Computed properties of TaNbRu3 (Cmcm)

TaNbRu3 was built from Ta2Ru3 (I4/mmm; itself a constructed crystal) by replacing 50% of the Ta by Nb in an ordered pattern.

We optimised the atoms and lattice with plane-wave r2SCAN in our DFT code, keeping the symmetry. For comparison we relaxed it with the hybrid HSE06 (our DFT code) and PBEsol (our DFT code).

Computing times, on virtual CPUs of a shared AMD EPYC server
Method | k-points | One run
r2SCAN (our DFT code) | 7×7×7 | 71 s on 1 CPU
r2SCAN (VASP) | 7×7×7 | not given
PBEsol (our DFT code) | 7×7×7 | 43 s on 1 CPU
SCAN+rVV10 (VASP) | 7×7×7 | not given
r2SCAN+D3(BJ)-ATM (our DFT code) | 7×7×7 | 37 s on 1 CPU
HSEsol+SOC (our DFT code) | 7×7×7 | 7 min on 16 CPUs
HSE06 (our DFT code) | 7×7×7 | 86 s on 8 CPUs
One run is the wall time to compute the 10-atom cell from scratch, at fixed geometry with those k-points, plus any analysis of its bands, orbitals and charges, which differs between methods.

HSE06 tends to make a metal's bands too wide and its moments too large, so a GGA is often nearer to measurement. The density of states is a broadened average over interpolated bands, and can be 20% or more from the value at the Fermi level itself.

The crystal is orthorhombic (Cmcm). Its primitive cell in JSON:
{"lattice_angstrom": [[-3.1717, 3.1717, 0.0], [-3.1712, -3.1712, 0.0], [1.5856, 1.5856, 7.7663]], "species": ["Ru", "Ru", "Ru", "Ru", "Ru", "Ru", "Nb", "Nb", "Ta", "Ta"], "fractional": [[0.0, 0.9998, 0.9996], [0.5, 0.5002, 0.0004], [0.0, 0.1886, 0.3772], [0.5, 0.6893, 0.3786], [0.5, 0.3114, 0.6228], [0.0, 0.8107, 0.6214], [0.0, 0.3926, 0.7853], [0.5, 0.1074, 0.2147], [0.5, 0.8951, 0.7901], [0.0, 0.6049, 0.2099]]}

Property | Method and value
Formation energy (eV/atom) | r2SCAN gives −0.243, HSE06 gives −0.388, PBEsol gives −0.154
Volume per atom (Å³) | r2SCAN gives 15.62, HSE06 gives 15.46, PBEsol gives 15.34
Bulk modulus (GPa) | PBEsol gives 252
Density of states within 0.4 eV of E_F (states/eV per atom) | r2SCAN gives 0.62, HSE06 gives 0.39, PBEsol gives 0.72
Shear modulus (GPa) | PBEsol gives 75
Debye temperature from elasticity (K) | PBEsol gives 331

It has no band gap in r2SCAN, and the states at the Fermi level are mainly Ru d. It has none in HSEsol+SOC or HSE06 either.

At 0 K, r2SCAN finds no imaginary vibration at the zone centre.